Relaxed structures from a DFT study of CH2CN adsorbed on Si-terminated NiSi2(111)

They can include metastable forms and reference structures, such as a clean host or a free molecule. Learned potentials proposed many of the starting structures, and made any amorphous part.

A slab (C2H2NNi36Si72), relaxed in rev-vdW-DF2 with the first 54 atoms held:
113
Lattice="11.5344 0 0 -5.7672 9.9891 0 0 0 27.5" pbc="T T F"
Si 0 2.22 6
Si 3.845 2.22 6
Si 7.69 2.22 6
Si -1.922 5.55 6
Si 1.922 5.55 6
Si 5.767 5.55 6
Si -3.845 8.879 6
Si 0 8.879 6
Si 3.845 8.879 6
Ni 1.922 1.11 6.785
Ni 5.767 1.11 6.785
Ni 9.612 1.11 6.785
Ni 0 4.44 6.785
Ni 3.845 4.44 6.785
Ni 7.69 4.44 6.785
Ni -1.922 7.769 6.785
Ni 1.922 7.769 6.785
Ni 5.767 7.769 6.785
Si 0 0 7.57
Si 3.845 0 7.57
Si 7.69 0 7.57
Si -1.922 3.33 7.57
Si 1.922 3.33 7.57
Si 5.767 3.33 7.57
Si -3.845 6.659 7.57
Si 0 6.659 7.57
Si 3.845 6.659 7.57
Si 1.922 1.11 9.139
Si 5.767 1.11 9.139
Si 9.612 1.11 9.139
Si 0 4.44 9.139
Si 3.845 4.44 9.139
Si 7.69 4.44 9.139
Si -1.922 7.769 9.139
Si 1.922 7.769 9.139
Si 5.767 7.769 9.139
Ni 0 0 9.924
Ni 3.845 0 9.924
Ni 7.69 0 9.924
Ni -1.922 3.33 9.924
Ni 1.922 3.33 9.924
Ni 5.767 3.33 9.924
Ni -3.845 6.659 9.924
Ni 0 6.659 9.924
Ni 3.845 6.659 9.924
Si 0 2.22 10.709
Si 3.845 2.22 10.709
Si 7.69 2.22 10.709
Si -1.922 5.55 10.709
Si 1.922 5.55 10.709
Si 5.767 5.55 10.709
Si -3.845 8.879 10.709
Si 0 8.879 10.709
Si 3.845 8.879 10.709
Si -1.883 3.308 12.273
Si 1.954 3.312 12.278
Si 5.799 3.307 12.276
Si -3.81 6.642 12.276
Si 3.877 6.641 12.273
Si 0.036 6.653 12.271
Si -5.735 9.969 12.278
Si -1.895 9.97 12.274
Si 1.95 9.963 12.268
Ni 7.728 2.182 13.042
Ni -1.873 5.537 13.049
Ni 0.037 2.197 13.07
Ni 3.879 2.196 13.056
Ni 1.955 5.538 13.06
Ni 5.799 5.531 13.062
Ni -3.811 8.855 13.067
Ni 0.027 8.871 13.087
Ni 3.874 8.857 13.061
Si 3.878 4.416 13.842
Si 7.734 4.412 13.781
Si 5.8 7.749 13.846
Si 1.964 1.085 13.859
Si 5.804 1.105 13.885
Si 9.649 1.083 13.852
Si 0.043 4.42 13.851
Si -1.889 7.746 13.874
Si 1.953 7.754 13.858
Si 3.88 2.18 15.446
Si 7.766 2.171 15.425
Si -1.84 5.519 15.435
Si 1.984 5.53 15.44
Si 3.898 8.834 15.442
Si 0.049 2.19 15.456
Si 5.826 5.512 15.458
Si -3.794 8.861 15.463
Si 0.032 8.874 15.47
Ni 7.78 4.387 16.031
Ni 3.896 4.402 16.142
Ni 5.823 7.729 16.145
Ni 1.968 1.082 16.172
Ni 5.819 1.12 16.211
Ni 9.673 1.059 16.164
Ni 0.073 4.412 16.163
Ni -1.882 7.74 16.189
Ni 1.961 7.752 16.167
Si -1.876 3.303 16.886
Si 1.99 3.305 16.885
Si 5.85 3.361 16.925
Si -3.795 6.572 16.909
Si 0.042 6.631 16.883
Si 3.896 6.629 16.901
Si -5.715 9.938 16.892
Si -1.873 9.968 16.927
Si 1.97 9.975 16.882
N 6.117 4.081 18.743
C 7.484 6.247 18.923
C 6.681 5.088 19.001
H 7 7.149 19.322
H -3.064 6.088 19.386

A slab (C2H2NNi36Si72), relaxed in rev-vdW-DF2 with the first 54 atoms held:
113
Lattice="11.5344 0 0 -5.7672 9.9891 0 0 0 27.5" pbc="T T F"
Si 0 2.22 6
Si 3.845 2.22 6
Si 7.69 2.22 6
Si -1.922 5.55 6
Si 1.922 5.55 6
Si 5.767 5.55 6
Si -3.845 8.879 6
Si 0 8.879 6
Si 3.845 8.879 6
Ni 1.922 1.11 6.785
Ni 5.767 1.11 6.785
Ni 9.612 1.11 6.785
Ni 0 4.44 6.785
Ni 3.845 4.44 6.785
Ni 7.69 4.44 6.785
Ni -1.922 7.769 6.785
Ni 1.922 7.769 6.785
Ni 5.767 7.769 6.785
Si 0 0 7.57
Si 3.845 0 7.57
Si 7.69 0 7.57
Si -1.922 3.33 7.57
Si 1.922 3.33 7.57
Si 5.767 3.33 7.57
Si -3.845 6.659 7.57
Si 0 6.659 7.57
Si 3.845 6.659 7.57
Si 1.922 1.11 9.139
Si 5.767 1.11 9.139
Si 9.612 1.11 9.139
Si 0 4.44 9.139
Si 3.845 4.44 9.139
Si 7.69 4.44 9.139
Si -1.922 7.769 9.139
Si 1.922 7.769 9.139
Si 5.767 7.769 9.139
Ni 0 0 9.924
Ni 3.845 0 9.924
Ni 7.69 0 9.924
Ni -1.922 3.33 9.924
Ni 1.922 3.33 9.924
Ni 5.767 3.33 9.924
Ni -3.845 6.659 9.924
Ni 0 6.659 9.924
Ni 3.845 6.659 9.924
Si 0 2.22 10.709
Si 3.845 2.22 10.709
Si 7.69 2.22 10.709
Si -1.922 5.55 10.709
Si 1.922 5.55 10.709
Si 5.767 5.55 10.709
Si -3.845 8.879 10.709
Si 0 8.879 10.709
Si 3.845 8.879 10.709
Si -1.889 3.31 12.273
Si 1.954 3.311 12.274
Si 5.799 3.311 12.264
Si -3.812 6.641 12.274
Si 0.034 6.64 12.277
Si 3.877 6.642 12.274
Si -5.734 9.97 12.277
Si -1.89 9.97 12.274
Si 1.956 9.97 12.273
Ni 0.035 2.2 13.067
Ni 3.885 2.204 13.056
Ni 7.718 2.204 13.059
Ni -1.89 5.525 13.059
Ni 1.961 5.527 13.064
Ni 5.801 5.523 13.056
Ni -3.81 8.859 13.066
Ni 0.037 8.863 13.059
Ni 3.88 8.859 13.067
Si 1.964 1.09 13.837
Si 9.645 1.091 13.835
Si -1.882 7.746 13.847
Si 5.805 7.744 13.837
Si 5.802 1.089 13.857
Si 0.037 4.421 13.855
Si 3.884 4.417 13.856
Si 7.725 4.42 13.857
Si 1.957 7.747 13.855
Si 3.897 2.188 15.434
Si 7.74 2.191 15.437
Si -1.871 5.512 15.443
Si 5.821 5.521 15.434
Si 0.058 8.854 15.443
Si 0.054 2.197 15.463
Si 1.982 5.515 15.45
Si -3.781 8.843 15.466
Si 3.891 8.844 15.463
Ni 1.983 1.081 16.124
Ni 9.654 1.086 16.122
Ni -1.856 7.731 16.147
Ni 5.823 7.732 16.124
Ni 5.818 1.081 16.168
Ni 0.056 4.415 16.164
Ni 3.903 4.406 16.165
Ni 7.74 4.411 16.168
Ni 1.972 7.734 16.164
Si -1.871 3.289 16.895
Si 1.978 3.284 16.895
Si 5.821 3.299 16.865
Si -3.798 6.642 16.899
Si 0.051 6.63 16.875
Si 3.912 6.634 16.895
Si -5.721 9.962 16.891
Si -1.884 9.957 16.899
Si 1.984 9.965 16.895
C -5.738 9.973 18.836
H 0.007 1.033 19.172
H 4.872 9.475 19.173
C -4.572 9.292 19.342
N -3.603 8.727 19.652

A slab (C2H2NNi36Si72), relaxed in rev-vdW-DF2 with the first 54 atoms held:
113
Lattice="11.5344 0 0 -5.7672 9.9891 0 0 0 27.5" pbc="T T F"
Si 0 2.22 6
Si 3.845 2.22 6
Si 7.69 2.22 6
Si -1.922 5.55 6
Si 1.922 5.55 6
Si 5.767 5.55 6
Si -3.845 8.879 6
Si 0 8.879 6
Si 3.845 8.879 6
Ni 1.922 1.11 6.785
Ni 5.767 1.11 6.785
Ni 9.612 1.11 6.785
Ni 0 4.44 6.785
Ni 3.845 4.44 6.785
Ni 7.69 4.44 6.785
Ni -1.922 7.769 6.785
Ni 1.922 7.769 6.785
Ni 5.767 7.769 6.785
Si 0 0 7.57
Si 3.845 0 7.57
Si 7.69 0 7.57
Si -1.922 3.33 7.57
Si 1.922 3.33 7.57
Si 5.767 3.33 7.57
Si -3.845 6.659 7.57
Si 0 6.659 7.57
Si 3.845 6.659 7.57
Si 1.922 1.11 9.139
Si 5.767 1.11 9.139
Si 9.612 1.11 9.139
Si 0 4.44 9.139
Si 3.845 4.44 9.139
Si 7.69 4.44 9.139
Si -1.922 7.769 9.139
Si 1.922 7.769 9.139
Si 5.767 7.769 9.139
Ni 0 0 9.924
Ni 3.845 0 9.924
Ni 7.69 0 9.924
Ni -1.922 3.33 9.924
Ni 1.922 3.33 9.924
Ni 5.767 3.33 9.924
Ni -3.845 6.659 9.924
Ni 0 6.659 9.924
Ni 3.845 6.659 9.924
Si 0 2.22 10.709
Si 3.845 2.22 10.709
Si 7.69 2.22 10.709
Si -1.922 5.55 10.709
Si 1.922 5.55 10.709
Si 5.767 5.55 10.709
Si -3.845 8.879 10.709
Si 0 8.879 10.709
Si 3.845 8.879 10.709
Si -1.885 3.313 12.272
Si 1.953 3.31 12.273
Si 5.8 3.307 12.272
Si -3.81 6.638 12.28
Si 0.029 6.646 12.277
Si 3.874 6.642 12.273
Si -5.73 9.966 12.273
Si -1.889 9.967 12.277
Si 1.955 9.977 12.27
Ni 5.797 5.523 13.047
Ni 0.036 2.192 13.064
Ni 3.878 2.197 13.056
Ni 7.731 2.208 13.062
Ni -1.885 5.525 13.07
Ni 1.953 5.532 13.057
Ni -3.804 8.856 13.071
Ni 0.044 8.868 13.066
Ni 3.874 8.865 13.057
Si 5.81 1.097 13.845
Si 3.874 4.419 13.846
Si 5.8 7.745 13.83
Si 1.963 1.084 13.858
Si 9.65 1.089 13.859
Si 0.04 4.411 13.853
Si 7.725 4.425 13.86
Si -1.87 7.745 13.851
Si 1.959 7.748 13.855
Si 0.064 2.168 15.449
Si 3.895 2.224 15.439
Si 7.749 2.199 15.439
Si 1.961 5.522 15.433
Si 5.777 5.491 15.428
Si 3.898 8.851 15.439
Si -1.87 5.51 15.462
Si -3.785 8.833 15.458
Si 0.052 8.861 15.458
Ni 5.823 1.113 16.139
Ni 5.812 7.718 16.118
Ni 1.996 1.062 16.164
Ni 9.672 1.075 16.17
Ni 0.051 4.388 16.158
Ni 3.866 4.418 16.164
Ni 7.725 4.415 16.168
Ni -1.849 7.724 16.163
Ni 1.973 7.745 16.162
Si 3.927 0.011 16.928
Si -1.886 3.298 16.896
Si 1.968 3.276 16.892
Si 5.807 3.314 16.91
Si 0.072 6.603 16.911
Si 3.904 6.639 16.888
Si 7.692 6.604 16.924
Si -5.702 9.936 16.914
Si 1.964 9.976 16.887
C -2.368 7.895 18.126
N -3.377 7.229 18.539
C -1.752 9.13 18.671
H -0.673 9.005 18.862
H -2.274 9.565 19.538

A slab (C2H2NNi36Si72), relaxed in rev-vdW-DF2 with the first 54 atoms held:
113
Lattice="11.5344 0 0 -5.7672 9.9891 0 0 0 27.5" pbc="T T F"
Si 0 2.22 6
Si 3.845 2.22 6
Si 7.69 2.22 6
Si -1.922 5.55 6
Si 1.922 5.55 6
Si 5.767 5.55 6
Si -3.845 8.879 6
Si 0 8.879 6
Si 3.845 8.879 6
Ni 1.922 1.11 6.785
Ni 5.767 1.11 6.785
Ni 9.612 1.11 6.785
Ni 0 4.44 6.785
Ni 3.845 4.44 6.785
Ni 7.69 4.44 6.785
Ni -1.922 7.769 6.785
Ni 1.922 7.769 6.785
Ni 5.767 7.769 6.785
Si 0 0 7.57
Si 3.845 0 7.57
Si 7.69 0 7.57
Si -1.922 3.33 7.57
Si 1.922 3.33 7.57
Si 5.767 3.33 7.57
Si -3.845 6.659 7.57
Si 0 6.659 7.57
Si 3.845 6.659 7.57
Si 1.922 1.11 9.139
Si 5.767 1.11 9.139
Si 9.612 1.11 9.139
Si 0 4.44 9.139
Si 3.845 4.44 9.139
Si 7.69 4.44 9.139
Si -1.922 7.769 9.139
Si 1.922 7.769 9.139
Si 5.767 7.769 9.139
Ni 0 0 9.924
Ni 3.845 0 9.924
Ni 7.69 0 9.924
Ni -1.922 3.33 9.924
Ni 1.922 3.33 9.924
Ni 5.767 3.33 9.924
Ni -3.845 6.659 9.924
Ni 0 6.659 9.924
Ni 3.845 6.659 9.924
Si 0 2.22 10.709
Si 3.845 2.22 10.709
Si 7.69 2.22 10.709
Si -1.922 5.55 10.709
Si 1.922 5.55 10.709
Si 5.767 5.55 10.709
Si -3.845 8.879 10.709
Si 0 8.879 10.709
Si 3.845 8.879 10.709
Si -1.889 3.311 12.274
Si 1.957 3.311 12.273
Si 5.8 3.31 12.277
Si -3.811 6.638 12.274
Si 0.033 6.639 12.277
Si 3.877 6.64 12.272
Si -5.732 9.97 12.264
Si -1.887 9.97 12.274
Si 1.955 9.968 12.273
Ni 0.037 2.192 13.056
Ni 3.878 2.197 13.065
Ni 7.728 2.195 13.059
Ni -1.886 5.528 13.067
Ni 1.959 5.529 13.066
Ni 5.8 5.533 13.059
Ni -3.813 8.861 13.056
Ni 0.036 8.858 13.067
Ni 3.888 8.863 13.06
Si 0.038 4.413 13.837
Si 7.724 4.415 13.848
Si -1.887 7.748 13.837
Si 1.966 7.749 13.836
Si 1.959 1.086 13.855
Si 5.807 1.09 13.855
Si 9.652 1.09 13.857
Si 3.886 4.416 13.853
Si 5.808 7.747 13.856
Si 0.057 2.189 15.434
Si 3.896 2.184 15.45
Si 7.749 2.182 15.443
Si 5.821 5.523 15.443
Si -3.787 8.846 15.434
Si 3.904 8.849 15.437
Si -1.873 5.512 15.468
Si 1.988 5.513 15.461
Si 0.057 8.855 15.463
Ni 0.057 4.4 16.123
Ni 7.735 4.4 16.149
Ni -1.872 7.739 16.124
Ni 1.991 7.743 16.123
Ni 1.976 1.075 16.165
Ni 5.823 1.084 16.164
Ni 9.672 1.08 16.168
Ni 3.907 4.403 16.162
Ni 5.827 7.739 16.167
Si -1.859 3.312 16.9
Si 1.965 3.302 16.894
Si 5.826 3.299 16.874
Si -3.775 6.627 16.901
Si 0.066 6.63 16.892
Si 3.894 6.634 16.893
Si -1.869 9.943 16.896
Si 1.98 9.947 16.894
Si -5.711 9.957 16.865
C 0.071 6.637 18.837
H 1.001 6.152 19.177
H 0.077 7.687 19.175
C -1.086 5.94 19.339
N -2.046 5.358 19.649

A slab (C2H2NNi36Si72), relaxed in rev-vdW-DF2 with the first 54 atoms held:
113
Lattice="11.5344 0 0 -5.7672 9.9891 0 0 0 27.5" pbc="T T F"
Si 0 2.22 6
Si 3.845 2.22 6
Si 7.69 2.22 6
Si -1.922 5.55 6
Si 1.922 5.55 6
Si 5.767 5.55 6
Si -3.845 8.879 6
Si 0 8.879 6
Si 3.845 8.879 6
Ni 1.922 1.11 6.785
Ni 5.767 1.11 6.785
Ni 9.612 1.11 6.785
Ni 0 4.44 6.785
Ni 3.845 4.44 6.785
Ni 7.69 4.44 6.785
Ni -1.922 7.769 6.785
Ni 1.922 7.769 6.785
Ni 5.767 7.769 6.785
Si 0 0 7.57
Si 3.845 0 7.57
Si 7.69 0 7.57
Si -1.922 3.33 7.57
Si 1.922 3.33 7.57
Si 5.767 3.33 7.57
Si -3.845 6.659 7.57
Si 0 6.659 7.57
Si 3.845 6.659 7.57
Si 1.922 1.11 9.139
Si 5.767 1.11 9.139
Si 9.612 1.11 9.139
Si 0 4.44 9.139
Si 3.845 4.44 9.139
Si 7.69 4.44 9.139
Si -1.922 7.769 9.139
Si 1.922 7.769 9.139
Si 5.767 7.769 9.139
Ni 0 0 9.924
Ni 3.845 0 9.924
Ni 7.69 0 9.924
Ni -1.922 3.33 9.924
Ni 1.922 3.33 9.924
Ni 5.767 3.33 9.924
Ni -3.845 6.659 9.924
Ni 0 6.659 9.924
Ni 3.845 6.659 9.924
Si 0 2.22 10.709
Si 3.845 2.22 10.709
Si 7.69 2.22 10.709
Si -1.922 5.55 10.709
Si 1.922 5.55 10.709
Si 5.767 5.55 10.709
Si -3.845 8.879 10.709
Si 0 8.879 10.709
Si 3.845 8.879 10.709
Si -1.893 3.306 12.277
Si 1.96 3.303 12.274
Si 5.796 3.318 12.271
Si 0.034 6.646 12.27
Si 3.873 6.648 12.276
Si -3.808 6.661 12.266
Si -5.73 9.965 12.279
Si -1.884 9.974 12.273
Si 1.955 9.964 12.271
Ni 7.712 2.194 13.04
Ni -1.898 5.545 13.047
Ni 5.812 5.55 13.045
Ni 0.039 2.187 13.063
Ni 3.882 2.2 13.068
Ni 1.956 5.527 13.076
Ni -3.792 8.871 13.093
Ni 0.036 8.851 13.07
Ni 3.876 8.863 13.081
Si 0.022 4.413 13.784
Si 3.903 4.426 13.819
Si 7.722 4.419 13.829
Si 1.969 1.098 13.891
Si 5.802 1.079 13.855
Si 9.643 1.098 13.866
Si -1.879 7.75 13.892
Si 1.96 7.75 13.876
Si 5.812 7.763 13.86
Si 0.065 2.147 15.447
Si 7.688 2.166 15.397
Si -1.874 5.538 15.408
Si 2 5.511 15.437
Si 5.841 5.548 15.42
Si 3.935 2.184 15.456
Si -3.751 8.867 15.482
Si 0.062 8.864 15.451
Si 3.891 8.856 15.468
Ni 0.044 4.363 16.027
Ni 3.95 4.425 16.106
Ni 7.741 4.403 16.135
Ni 2.009 1.108 16.221
Ni 5.823 1.069 16.179
Ni 9.642 1.11 16.186
Ni -1.823 7.712 16.229
Ni 1.966 7.713 16.2
Ni 5.847 7.774 16.166
Si 0.059 0.005 16.925
Si 5.837 3.305 16.898
Si 9.583 3.315 16.929
Si 2.056 3.368 16.937
Si -3.78 6.622 16.901
Si 3.932 6.636 16.888
Si -1.852 9.948 16.932
Si 1.976 9.956 16.91
Si 0.088 6.575 17.013
N -0.817 4.03 17.985
C 0.195 4.87 18.065
C 1.5 4.315 18.581
H 2.265 5.071 18.807
H 1.339 3.654 19.443
